Relaxed structures from a DFT study of interstitial O at the metastable form of the coincidence interface of Al3Sc(111) with N-terminated wurtzite AlN(000-1)

They can include metastable forms and reference structures, such as a clean host or a free molecule. Learned potentials proposed many of the starting structures, and made any amorphous part.

A periodic cell (Al81OSc27), relaxed in r2SCAN:
109
Lattice="12.2598 0 0 0 12.2598 0 0 0 12.2598" pbc="T T T"
Al 4.116 2.028 2.037
Al 8.185 2.036 2.032
Al 12.144 2.077 1.988
Al 2.038 4.105 2.037
Al 6.131 4.072 2.034
Al 10.206 4.106 2.033
Al 0 6.143 2.025
Al 4.082 6.121 2.034
Al 8.169 6.123 2.03
Al 2.046 8.176 2.032
Al 6.134 8.161 2.03
Al 10.212 8.165 2.029
Al 0.005 10.22 2.012
Al 4.116 10.197 2.033
Al 8.173 10.202 2.029
Al 2.088 12.138 1.991
Al 6.152 12.251 2.026
Al 10.229 12.256 2.012
O 1.172 1.165 2.901
Al 6.154 2.04 4.076
Al 10.228 2.053 4.071
Sc 4.087 4.077 4.075
Sc 8.177 4.085 4.078
Sc 12.238 4.162 4.1
Al 2.051 6.144 4.076
Al 6.133 6.123 4.075
Al 10.207 6.14 4.082
Sc 0.001 8.176 4.076
Sc 4.093 8.168 4.079
Sc 8.171 8.162 4.074
Al 2.064 10.219 4.073
Al 6.151 10.198 4.082
Al 10.197 10.189 4.081
Sc 4.172 12.228 4.101
Sc 8.185 12.249 4.077
Sc 12.208 12.198 4.129
Al 2.088 2.075 4.19
Al 4.117 2.034 6.131
Al 8.176 2.038 6.124
Al 0.006 2.052 6.107
Al 2.045 4.106 6.13
Al 6.131 4.082 6.122
Al 10.209 4.089 6.128
Al 4.092 6.121 6.123
Al 8.171 6.125 6.124
Al 12.253 6.141 6.128
Al 2.049 8.166 6.123
Al 6.135 8.162 6.123
Al 10.21 8.164 6.126
Al 4.099 10.199 6.128
Al 8.173 10.2 6.126
Al 12.255 10.188 6.138
Al 6.15 12.242 6.128
Al 10.198 12.245 6.138
Al 2.064 12.257 6.107
Sc 0 12.249 8.149
Al 2.045 2.035 8.151
Al 6.133 2.037 8.168
Al 10.212 2.038 8.161
Sc 4.09 4.081 8.168
Sc 8.172 4.081 8.165
Sc 12.258 4.085 8.158
Al 2.047 6.123 8.166
Al 6.13 6.119 8.167
Al 10.211 6.125 8.165
Sc 0.002 8.162 8.164
Sc 4.09 8.162 8.164
Sc 8.166 8.157 8.17
Al 2.048 10.202 8.16
Al 6.135 10.202 8.165
Al 10.21 10.2 8.161
Sc 4.095 12.248 8.16
Sc 8.171 12.251 8.165
Al 0.001 2.04 10.181
Al 4.082 2.032 10.204
Al 8.171 2.037 10.203
Al 2.042 4.072 10.204
Al 6.127 4.072 10.209
Al 10.214 4.082 10.205
Al 0.002 6.122 10.204
Al 4.081 6.117 10.209
Al 8.171 6.119 10.207
Al 2.046 8.16 10.203
Al 6.128 8.16 10.207
Al 10.213 8.161 10.202
Al 4.093 10.204 10.205
Al 8.17 10.203 10.202
Al 12.255 10.198 10.186
Al 10.209 12.244 10.185
Al 2.05 12.252 10.182
Al 6.132 12.251 10.205
Al 2.038 2.029 12.217
Al 10.204 2.035 12.221
Sc 0.001 4.077 12.249
Sc 8.168 4.08 12.247
Al 10.214 6.122 12.243
Sc -0.001 8.167 12.243
Sc 4.089 8.159 12.248
Sc 8.171 8.161 12.245
Al 2.044 10.196 12.221
Al 6.131 10.204 12.244
Al 10.208 10.198 12.237
Sc 8.177 12.248 12.242
Sc 12.237 12.227 12.163
Sc 4.085 12.252 12.249
Al 6.132 2.032 12.255
Sc 4.081 4.071 12.255
Al 2.042 6.121 12.254
Al 6.127 6.117 12.256

A periodic cell (Al81OSc27), relaxed in r2SCAN:
109
Lattice="12.2598 0 0 0 12.2598 0 0 0 12.2598" pbc="T T T"
Al 2.043 2.05 0.025
Al 2.052 6.134 0.006
Sc 4.107 8.155 0
Al 6.127 10.21 0.007
Al 10.209 10.219 0.024
Sc 0.005 12.256 0.044
Al 10.109 0.04 2.046
Al 2.242 0.126 2.044
Al 8.159 2.048 2.046
Al 4.141 2.078 2.046
Al 12.22 2.151 2.046
Al 2.047 4.106 2.046
Al 6.135 4.097 2.046
Al 10.213 4.102 2.046
Al 0.006 6.143 2.046
Al 4.088 6.128 2.046
Al 8.163 6.126 2.046
Al 10.181 8.12 2.046
Al 2.042 8.199 2.046
Al 6.133 8.173 2.046
Al 12.131 10.019 2.046
Al 4.064 10.22 2.045
Al 8.154 10.214 2.046
O 0.669 11.59 2.047
Al 6.117 12.252 2.046
Sc 0.005 12.255 4.048
Sc 4.107 0.002 4.117
Sc 8.148 0.001 4.104
Al 10.217 2.044 4.098
Al 2.044 2.051 4.066
Al 6.134 2.051 4.097
Sc 0 4.114 4.101
Sc 4.09 4.093 4.094
Sc 8.174 4.087 4.093
Al 2.052 6.134 4.085
Al 6.136 6.125 4.094
Al 10.21 6.128 4.098
Sc 4.106 8.154 4.091
Sc 8.168 8.17 4.094
Sc 12.257 8.153 4.116
Al 6.126 10.209 4.085
Al 10.209 10.218 4.067
Al 2.101 10.158 4.189
Al 2.04 0.004 6.128
Al 6.131 -0.001 6.143
Al 0.004 2.041 6.125
Al 4.08 2.047 6.135
Al 8.175 2.044 6.136
Al 2.046 4.085 6.136
Al 6.134 4.086 6.137
Al 10.217 4.086 6.136
Al 0.002 6.131 6.144
Al 4.094 6.125 6.138
Al 8.175 6.126 6.138
Al 2.058 8.159 6.147
Al 6.136 8.165 6.138
Al 10.213 8.178 6.135
Al 4.103 10.202 6.147
Al 8.175 10.214 6.136
Al 12.257 10.222 6.128
Al 10.221 12.257 6.126
Sc 4.086 0.001 8.176
Sc 8.177 -0.001 8.175
Al 2.043 2.043 8.176
Al 6.133 2.043 8.175
Al 10.222 2.038 8.177
Sc 0.003 4.084 8.176
Sc 4.089 4.084 8.175
Sc 8.178 4.083 8.175
Al 2.048 6.124 8.175
Al 6.137 6.124 8.174
Al 10.218 6.128 8.175
Sc 0.001 8.175 8.176
Sc 4.098 8.164 8.176
Sc 8.177 8.172 8.176
Al 2.048 10.213 8.175
Al 6.137 10.213 8.176
Al 10.218 10.217 8.176
Sc 0.006 12.255 8.175
Al 2.039 0.003 10.223
Al 6.132 0.001 10.208
Al 0.004 2.04 10.225
Al 4.08 2.047 10.216
Al 8.175 2.043 10.214
Al 2.045 4.085 10.215
Al 6.134 4.085 10.214
Al 10.218 4.086 10.214
Al 0.001 6.129 10.207
Al 4.095 6.125 10.213
Al 8.176 6.127 10.213
Al 2.059 8.16 10.205
Al 6.136 8.166 10.213
Al 10.214 8.18 10.215
Al 4.102 10.202 10.205
Al 8.176 10.215 10.215
Al 12.257 10.222 10.223
Al 10.221 12.258 10.226
Sc 4.108 0.003 12.234
Sc 8.148 0.002 12.249
Sc 0 4.115 12.25
Sc 12.257 8.153 12.235
Al 2.102 10.161 12.163
Al 10.217 2.044 12.252
Al 6.134 2.05 12.254
Sc 4.091 4.092 12.258
Sc 8.174 4.088 12.258
Al 6.136 6.125 12.259
Al 10.21 6.128 12.253
Sc 8.168 8.171 12.257

A periodic cell (Al133N52OSc27), relaxed in r2SCAN with the first 42 atoms held:
213
Lattice="11.5584 0 0 -5.7792 10.0099 0 0.3894 -1.8111 26.6901" pbc="T T T"
Al 9.42 2.101 21.526
N 1.853 -0.724 21.648
N 4.977 0.054 21.647
N 8.051 0.807 21.589
N -0.331 1.564 21.59
N 5.889 3.166 21.634
N -2.583 3.933 21.593
N 0.543 4.616 21.643
N 3.635 5.432 21.63
N -1.694 6.969 21.648
N 4.478 8.525 21.636
N 2.796 2.352 21.708
N 6.724 6.248 21.71
N 1.389 7.705 21.703
Al 0.049 -0.235 22.244
Al 3.196 0.533 22.243
Al 6.301 1.373 22.24
Al -1.216 5.163 22.246
Al 1.875 5.885 22.248
Al 4.902 6.737 22.244
Al -3.457 7.501 22.243
Al -0.384 8.271 22.239
Al 8.496 -0.977 22.255
Al 0.986 2.839 22.268
Al 4.128 3.683 22.251
Al 7.207 4.435 22.262
Al 2.168 -0.406 24.785
Al 5.074 -0.422 24.788
Al 5.026 4.549 24.825
Al 2.16 4.64 24.823
Al -2.169 7.077 24.792
Al 3.672 7.075 24.819
Al 8.001 -0.41 24.886
Al 10.89 -0.394 24.856
Al 6.504 2.029 24.861
Al 0.692 2.117 24.888
Sc 3.564 2.085 24.885
Al 7.94 4.536 24.891
Al -0.761 4.61 24.861
Sc 6.538 7.043 24.883
Sc 0.753 7.132 24.888
Sc 9.395 2.08 24.975
Al 3.235 2.226 0.535
Al 4.672 4.721 0.52
Al 1.774 4.758 0.539
Al 0.327 7.245 0.519
Al 6.106 7.215 0.536
Al -3.989 9.749 0.533
Al -1.116 9.741 0.532
Al 1.811 9.738 0.534
Al 4.691 9.746 0.515
Sc 6.128 2.2 0.572
Al 9.03 2.223 0.57
Sc 0.367 2.258 0.575
Al 7.546 4.721 0.572
Al -1.109 4.758 0.575
Sc -2.582 7.248 0.577
Sc 3.231 7.239 0.575
Al 0.349 0.579 2.918
Sc 3.231 0.572 2.909
Al 6.123 0.566 2.912
Sc 9.022 0.562 2.904
Al -1.1 3.081 2.934
Al 1.792 3.083 2.916
Al 4.674 3.069 2.917
Al 7.569 3.072 2.93
Al -2.554 5.581 2.94
Sc 0.343 5.588 2.916
Al 3.229 5.579 2.926
Sc 6.11 5.571 2.914
Al -3.999 8.075 2.914
Al -1.11 8.08 2.917
Al 1.79 8.077 2.917
Al 4.68 8.071 2.914
Al 1.781 1.413 5.277
Al 4.682 1.409 5.275
Al 7.574 1.406 5.265
Al 10.453 1.405 5.28
Al 0.347 3.931 5.287
Sc 3.232 3.909 5.293
Al 6.117 3.928 5.286
Sc 9.01 3.922 5.322
Al -1.097 6.419 5.302
Al 1.788 6.418 5.3
Al 4.68 6.411 5.301
Al 7.553 6.418 5.303
Al -2.554 8.901 5.272
Sc 0.343 8.909 5.262
Al 3.243 8.901 5.269
Sc 6.121 8.913 5.267
Al 7.606 -0.251 7.57
Al 1.816 -0.209 7.632
Al 4.611 -0.24 7.616
Al 10.473 -0.234 7.633
Sc 0.327 2.298 7.618
Sc 6.157 2.269 7.605
Al 3.243 2.206 7.709
Al 9.022 2.272 7.672
Al -1.103 4.783 7.699
Al 1.791 4.767 7.676
Al 4.702 4.767 7.651
Al 7.563 4.778 7.71
Sc -2.566 7.242 7.684
Al 0.326 7.288 7.681
Sc 3.247 7.254 7.692
Al 6.134 7.299 7.69
Al 6.128 0.364 9.678
Al 0.461 0.686 9.886
Al 4.717 2.952 9.921
Al 1.892 3.106 9.94
Sc 8.982 0.584 10.016
Al 4.665 8.183 10.04
Al -3.995 8.377 10.036
Al -1.097 3.12 10.073
Al 7.627 3.1 10.091
Al -2.548 5.605 10.131
Sc 0.341 5.603 10.103
Al 3.269 5.562 10.069
Sc 6.142 5.676 10.135
Al 1.721 8.096 10.087
Al -1.247 8.203 10.057
O 4.531 2.102 11.668
Sc 3.207 0.461 11.967
Sc 0.028 -0.522 12.305
Sc 6.368 1.386 12.26
Al 0.717 2.662 12.323
Sc 3.617 3.811 12.295
Al -3.513 7.236 12.334
Al 9.353 2.216 12.428
Al 7.493 4.453 12.429
Al -1.288 4.928 12.421
Al 1.86 6.284 12.416
Al 4.68 6.693 12.432
Al -0.076 8.443 12.401
Al 2.837 8.974 12.46
N 3.187 0.531 14.18
N 0.949 2.852 14.277
N 7.192 4.401 14.348
N -1.236 5.154 14.343
N 1.853 5.952 14.34
N -3.473 7.435 14.262
N -0.359 8.218 14.307
N 8.517 -0.969 14.421
N 0.078 -0.245 14.384
N 6.318 1.354 14.365
N 9.414 2.074 14.378
N 4.045 3.644 14.352
N 4.948 6.704 14.371
Al 1.887 -0.75 14.805
Al 4.961 0.037 14.784
Al 2.734 2.302 14.817
Al 0.538 4.654 14.841
Al 6.727 6.191 14.848
Al -1.685 6.95 14.831
Al 8.081 0.819 14.913
Al -0.373 1.554 14.87
Al 5.833 3.145 14.866
Al -2.582 3.874 14.874
Al 3.62 5.436 14.901
Al 1.408 7.744 14.89
Al 4.509 8.496 14.9
N 1.881 -0.748 16.724
N 4.957 0.034 16.716
N 2.744 2.322 16.724
N -1.702 6.966 16.74
N 8.085 0.82 16.831
N -0.367 1.58 16.798
N 5.849 3.136 16.766
N -2.585 3.882 16.804
N 0.537 4.646 16.75
N 3.624 5.43 16.793
N 6.745 6.209 16.751
N 1.398 7.732 16.779
N 4.518 8.497 16.794
Al 8.516 -1.006 17.303
Al 0.096 -0.243 17.267
Al 3.192 0.539 17.288
Al 6.274 1.331 17.27
Al 9.42 2.095 17.347
Al 0.991 2.859 17.289
Al 4.065 3.623 17.288
Al 7.178 4.421 17.292
Al -1.235 5.181 17.28
Al 1.848 5.94 17.314
Al 4.97 6.707 17.314
Al -3.473 7.474 17.295
Al -0.377 8.257 17.291
N 8.5 -1.019 19.202
N 0.095 -0.247 19.174
N 3.188 0.552 19.197
N 6.266 1.334 19.176
N 1.014 2.859 19.189
N 4.079 3.629 19.195
N 7.175 4.443 19.192
N -1.228 5.197 19.181
N 1.85 5.936 19.212
N 4.966 6.714 19.212
N -3.475 7.479 19.203
N -0.37 8.262 19.2
N 9.421 2.098 19.338
Al 1.866 -0.74 19.746
Al 4.958 0.043 19.746
Al 7.997 0.746 19.68
Al -0.257 1.543 19.684
Al 5.859 3.141 19.739
Al -2.608 4.001 19.686
Al 3.633 5.426 19.738
Al -1.693 6.981 19.746
Al 4.508 8.507 19.741
Al 2.781 2.348 19.776
Al 0.538 4.644 19.751
Al 6.73 6.23 19.778
Al 1.393 7.713 19.772

A periodic cell (Al133N52OSc27), relaxed in r2SCAN with the first 42 atoms held:
213
Lattice="11.5584 0 0 -5.7792 10.0099 0 0.3894 -1.8111 26.6901" pbc="T T T"
Al 9.42 2.101 21.526
N 1.853 -0.724 21.648
N 4.977 0.054 21.647
N 8.051 0.807 21.589
N -0.331 1.564 21.59
N 5.889 3.166 21.634
N -2.583 3.933 21.593
N 0.543 4.616 21.643
N 3.635 5.432 21.63
N -1.694 6.969 21.648
N 4.478 8.525 21.636
N 2.796 2.352 21.708
N 6.724 6.248 21.71
N 1.389 7.705 21.703
Al 0.049 -0.235 22.244
Al 3.196 0.533 22.243
Al 6.301 1.373 22.24
Al -1.216 5.163 22.246
Al 1.875 5.885 22.248
Al 4.902 6.737 22.244
Al -3.457 7.501 22.243
Al -0.384 8.271 22.239
Al 8.496 -0.977 22.255
Al 0.986 2.839 22.268
Al 4.128 3.683 22.251
Al 7.207 4.435 22.262
Al 2.168 -0.406 24.785
Al 5.074 -0.422 24.788
Al 5.026 4.549 24.825
Al 2.16 4.64 24.823
Al -2.169 7.077 24.792
Al 3.672 7.075 24.819
Al 8.001 -0.41 24.886
Al 10.89 -0.394 24.856
Al 6.504 2.029 24.861
Al 0.692 2.117 24.888
Sc 3.564 2.085 24.885
Al 7.94 4.536 24.891
Al -0.761 4.61 24.861
Sc 6.538 7.043 24.883
Sc 0.753 7.132 24.888
Sc 9.395 2.08 24.975
Al 3.227 2.218 0.536
Al 1.766 4.748 0.542
Al 4.663 4.712 0.522
Al 0.32 7.237 0.519
Al 6.096 7.207 0.537
Al -3.999 9.741 0.535
Al -1.125 9.732 0.532
Al 1.803 9.73 0.535
Al 4.681 9.738 0.516
Sc 0.358 2.249 0.577
Sc 6.118 2.191 0.571
Al 9.021 2.216 0.571
Al -1.117 4.749 0.576
Al 7.537 4.712 0.572
Sc -2.591 7.239 0.577
Sc 3.222 7.23 0.577
Sc 9.005 0.545 2.909
Al 0.332 0.563 2.92
Sc 3.214 0.556 2.911
Al 6.107 0.55 2.914
Al -1.114 3.063 2.935
Al 1.777 3.067 2.921
Al 4.657 3.054 2.921
Al 7.552 3.054 2.93
Al -2.57 5.564 2.937
Sc 0.328 5.572 2.918
Al 3.213 5.562 2.93
Sc 6.093 5.556 2.915
Al -4.017 8.061 2.914
Al -1.126 8.065 2.916
Al 1.777 8.061 2.92
Al 4.66 8.055 2.92
Al 1.762 1.389 5.286
Al 4.66 1.384 5.281
Al 7.548 1.382 5.272
Al 10.432 1.386 5.287
Al 0.329 3.906 5.295
Sc 3.212 3.887 5.303
Al 6.093 3.903 5.289
Sc 8.986 3.901 5.311
Al -1.122 6.393 5.301
Al 1.764 6.393 5.308
Al 4.651 6.391 5.307
Al 7.527 6.397 5.299
Al -2.58 8.881 5.274
Sc 0.317 8.883 5.261
Al 3.211 8.887 5.287
Sc 6.096 8.893 5.269
Al 4.592 -0.292 7.622
Al 7.509 -0.291 7.613
Al 10.439 -0.257 7.641
Al 1.782 -0.238 7.64
Sc 6.138 2.231 7.612
Al 8.996 2.247 7.645
Sc 0.316 2.268 7.646
Al 3.238 2.165 7.698
Al -1.128 4.737 7.697
Al 1.783 4.725 7.694
Al 4.669 4.722 7.687
Al 7.529 4.751 7.693
Sc -2.608 7.202 7.672
Al 0.29 7.239 7.68
Sc 3.205 7.239 7.703
Al 6.094 7.275 7.686
Al 5.89 0.342 9.82
Al 0.395 0.66 9.928
Sc 8.884 0.598 9.997
Al 4.704 2.808 10.017
Al 1.972 2.988 10.024
Al 7.611 3.149 10.04
Al 3.239 5.555 10.05
Al -1.288 8.09 10.045
Al -4.043 8.335 10.014
Al -1.144 3.088 10.063
Sc 0.35 5.507 10.1
Al -2.575 5.564 10.111
Sc 6.097 5.658 10.13
Al 1.641 8.081 10.103
Al 4.601 8.198 10.087
Sc 3.238 0.448 11.942
O 8.524 0.726 12.178
Sc 6.53 1.428 12.247
Sc 0.167 -0.645 12.319
Al 0.673 2.704 12.326
Sc 3.654 3.881 12.296
Al -3.344 7.287 12.328
Al 7.484 4.457 12.418
Al -1.271 5.032 12.433
Al 1.836 6.232 12.43
Al 4.67 6.658 12.43
Al -0.122 8.38 12.383
Al 9.4 2.322 12.477
Al 2.823 8.909 12.482
N 3.209 0.55 14.155
N 0.962 2.862 14.272
N 4.063 3.647 14.336
N 7.206 4.423 14.347
N -3.458 7.454 14.267
N -0.35 8.238 14.306
N 8.532 -0.976 14.419
N 0.091 -0.236 14.378
N 6.341 1.365 14.352
N 9.441 2.109 14.405
N -1.229 5.175 14.361
N 1.845 5.962 14.361
N 4.963 6.72 14.367
Al 1.911 -0.731 14.806
Al 4.981 0.06 14.773
Al 2.75 2.314 14.801
Al 6.742 6.209 14.844
Al -1.675 6.97 14.847
Al 8.108 0.828 14.904
Al -0.354 1.564 14.873
Al 5.85 3.153 14.851
Al -2.574 3.899 14.894
Al 0.542 4.658 14.853
Al 3.627 5.447 14.888
Al 1.413 7.753 14.896
Al 4.523 8.505 14.903
N 1.894 -0.735 16.722
N 4.968 0.046 16.709
N 2.754 2.33 16.714
N 6.754 6.221 16.75
N 8.097 0.826 16.825
N -0.353 1.585 16.802
N 5.86 3.145 16.757
N -2.579 3.897 16.817
N 0.543 4.649 16.759
N 3.633 5.436 16.784
N -1.692 6.979 16.751
N 1.404 7.741 16.784
N 4.528 8.506 16.795
Al 8.525 -0.999 17.303
Al 0.107 -0.235 17.27
Al 3.205 0.552 17.286
Al 6.285 1.34 17.264
Al 9.43 2.103 17.343
Al 1.003 2.863 17.292
Al 4.076 3.629 17.281
Al 7.182 4.432 17.293
Al -1.227 5.191 17.288
Al 1.856 5.946 17.311
Al 4.978 6.713 17.311
Al -3.466 7.485 17.297
Al -0.368 8.271 17.294
N 8.505 -1.014 19.201
N 0.102 -0.244 19.176
N 3.194 0.558 19.196
N 6.272 1.339 19.172
N 1.021 2.862 19.191
N 4.084 3.633 19.191
N 7.177 4.449 19.194
N -1.223 5.202 19.186
N 1.856 5.94 19.21
N 4.97 6.718 19.211
N -3.471 7.485 19.204
N -0.365 8.269 19.203
N 9.425 2.102 19.337
Al 1.871 -0.734 19.747
Al 4.963 0.049 19.746
Al 8.002 0.75 19.679
Al -0.253 1.547 19.684
Al 5.863 3.145 19.738
Al -2.604 4.004 19.685
Al 3.637 5.429 19.737
Al -1.689 6.987 19.747
Al 4.513 8.51 19.74
Al 2.787 2.353 19.776
Al 0.544 4.648 19.751
Al 6.733 6.234 19.778
Al 1.398 7.717 19.771

A periodic cell (Al133N52OSc27), relaxed in r2SCAN with the first 42 atoms held:
213
Lattice="11.5584 0 0 -5.7792 10.0099 0 0.3894 -1.8111 26.6901" pbc="T T T"
Al 9.42 2.101 21.526
N 1.853 -0.724 21.648
N 4.977 0.054 21.647
N 8.051 0.807 21.589
N -0.331 1.564 21.59
N 5.889 3.166 21.634
N -2.583 3.933 21.593
N 0.543 4.616 21.643
N 3.635 5.432 21.63
N -1.694 6.969 21.648
N 4.478 8.525 21.636
N 2.796 2.352 21.708
N 6.724 6.248 21.71
N 1.389 7.705 21.703
Al 0.049 -0.235 22.244
Al 3.196 0.533 22.243
Al 6.301 1.373 22.24
Al -1.216 5.163 22.246
Al 1.875 5.885 22.248
Al 4.902 6.737 22.244
Al -3.457 7.501 22.243
Al -0.384 8.271 22.239
Al 8.496 -0.977 22.255
Al 0.986 2.839 22.268
Al 4.128 3.683 22.251
Al 7.207 4.435 22.262
Al 2.168 -0.406 24.785
Al 5.074 -0.422 24.788
Al 5.026 4.549 24.825
Al 2.16 4.64 24.823
Al -2.169 7.077 24.792
Al 3.672 7.075 24.819
Al 8.001 -0.41 24.886
Al 10.89 -0.394 24.856
Al 6.504 2.029 24.861
Al 0.692 2.117 24.888
Sc 3.564 2.085 24.885
Al 7.94 4.536 24.891
Al -0.761 4.61 24.861
Sc 6.538 7.043 24.883
Sc 0.753 7.132 24.888
Sc 9.395 2.08 24.975
Al 3.224 2.212 0.536
Al 1.763 4.743 0.54
Al 4.662 4.706 0.52
Al 0.317 7.231 0.519
Al 6.095 7.2 0.535
Al -4 9.734 0.534
Al -1.127 9.726 0.533
Al 1.801 9.723 0.535
Al 4.678 9.732 0.515
Sc 0.356 2.242 0.572
Sc 6.116 2.184 0.572
Al 9.019 2.209 0.569
Al -1.12 4.743 0.575
Al 7.535 4.705 0.572
Sc -2.593 7.233 0.577
Sc 3.22 7.223 0.576
Al 0.329 0.548 2.912
Sc 3.212 0.541 2.911
Al 6.103 0.538 2.917
Sc 8.998 0.533 2.907
Al 4.655 3.04 2.92
Al 7.547 3.042 2.931
Al -1.12 3.054 2.927
Al 1.774 3.055 2.913
Sc 6.091 5.544 2.915
Al -2.575 5.554 2.936
Sc 0.323 5.563 2.914
Al 3.209 5.551 2.926
Al -4.019 8.049 2.915
Al 4.656 8.041 2.92
Al -1.13 8.053 2.921
Al 1.77 8.05 2.921
Al 1.758 1.372 5.266
Al 4.657 1.368 5.281
Al 7.539 1.366 5.278
Al 10.423 1.365 5.268
Al 0.32 3.9 5.273
Sc 3.204 3.871 5.294
Al 6.088 3.888 5.29
Sc 8.981 3.882 5.311
Al -1.129 6.38 5.304
Al 1.762 6.378 5.306
Al 4.648 6.373 5.305
Al 7.526 6.381 5.299
Al -2.583 8.865 5.284
Sc 0.314 8.87 5.274
Al 3.204 8.865 5.283
Sc 6.094 8.875 5.267
Al 7.497 -0.305 7.641
Al 10.399 -0.272 7.607
Sc 6.127 2.211 7.619
Sc 0.307 2.266 7.565
Al 1.777 -0.254 7.668
Al 4.585 -0.302 7.654
Al 3.225 2.147 7.682
Al 8.98 2.224 7.652
Al -1.137 4.719 7.693
Al 1.782 4.702 7.682
Al 4.656 4.689 7.673
Al 7.531 4.722 7.7
Sc -2.615 7.193 7.686
Al 0.284 7.201 7.678
Sc 3.19 7.217 7.716
Al 6.078 7.229 7.671
Al 0.277 0.644 9.75
Al 5.912 0.334 9.863
Sc 8.885 0.559 10.014
Al 4.673 2.772 10.02
Al 1.943 2.904 10.026
Al -1.128 3.034 10.002
Al 3.231 5.508 10.043
Al -1.21 8.012 10.028
Al -4.154 8.277 9.999
Al 7.638 3.085 10.072
Sc 0.364 5.437 10.098
Sc 6.074 5.544 10.096
Al -2.577 5.553 10.137
Al 1.618 8.04 10.129
Al 4.633 8.142 10.066
O -3.87 8.851 11.831
Sc 3.313 0.482 11.943
Sc 0.013 -0.36 12.271
Sc 6.408 1.536 12.273
Al 0.659 2.746 12.347
Sc 3.65 3.875 12.302
Al 9.405 2.204 12.432
Al 7.487 4.507 12.417
Al -1.271 4.964 12.44
Al 1.866 6.253 12.419
Al 4.691 6.671 12.412
Al -3.172 7.268 12.398
Al -0.172 8.465 12.406
Al 2.788 8.988 12.438
N 3.201 0.558 14.171
N 0.969 2.885 14.291
N 4.065 3.66 14.342
N 7.211 4.431 14.34
N 4.974 6.734 14.347
N -3.43 7.463 14.286
N -0.336 8.251 14.325
N 8.535 -0.953 14.393
N 0.095 -0.223 14.374
N 6.333 1.383 14.369
N 9.422 2.093 14.391
N -1.221 5.173 14.37
N 1.855 5.981 14.352
Al 1.904 -0.725 14.811
Al 4.974 0.072 14.782
Al 2.75 2.324 14.808
Al 6.755 6.225 14.84
Al 8.093 0.836 14.908
Al -0.357 1.579 14.866
Al 5.849 3.174 14.866
Al -2.57 3.894 14.88
Al 0.553 4.675 14.857
Al 3.634 5.463 14.883
Al -1.654 6.97 14.865
Al 1.424 7.766 14.891
Al 4.531 8.518 14.889
N 1.892 -0.728 16.727
N 4.967 0.053 16.718
N 2.757 2.339 16.722
N 6.758 6.228 16.746
N 8.095 0.829 16.827
N -0.355 1.594 16.798
N 5.862 3.156 16.765
N -2.577 3.897 16.81
N 0.55 4.662 16.764
N 3.639 5.447 16.779
N -1.683 6.983 16.763
N 1.413 7.751 16.781
N 4.528 8.513 16.785
Al 8.529 -0.992 17.307
Al 0.106 -0.227 17.267
Al 3.204 0.558 17.289
Al 6.284 1.347 17.267
Al 9.429 2.107 17.343
Al 1.004 2.872 17.289
Al 4.076 3.64 17.284
Al 7.188 4.439 17.293
Al -1.223 5.192 17.288
Al 1.862 5.957 17.313
Al 4.982 6.722 17.309
Al -3.461 7.492 17.296
Al -0.361 8.278 17.296
N 8.508 -1.01 19.203
N 0.1 -0.239 19.174
N 3.194 0.562 19.199
N 6.273 1.344 19.174
N 1.021 2.866 19.19
N 4.085 3.639 19.193
N 7.18 4.454 19.194
N -1.222 5.203 19.187
N 1.859 5.945 19.211
N 4.972 6.723 19.209
N -3.469 7.489 19.204
N -0.36 8.273 19.205
N 9.425 2.104 19.337
Al 1.871 -0.731 19.746
Al 4.964 0.053 19.746
Al 8.002 0.753 19.679
Al -0.253 1.551 19.684
Al 5.864 3.15 19.738
Al -2.603 4.007 19.687
Al 0.545 4.651 19.75
Al 3.639 5.434 19.738
Al -1.687 6.989 19.745
Al 4.515 8.514 19.741
Al 2.787 2.357 19.776
Al 6.735 6.239 19.778
Al 1.4 7.72 19.773
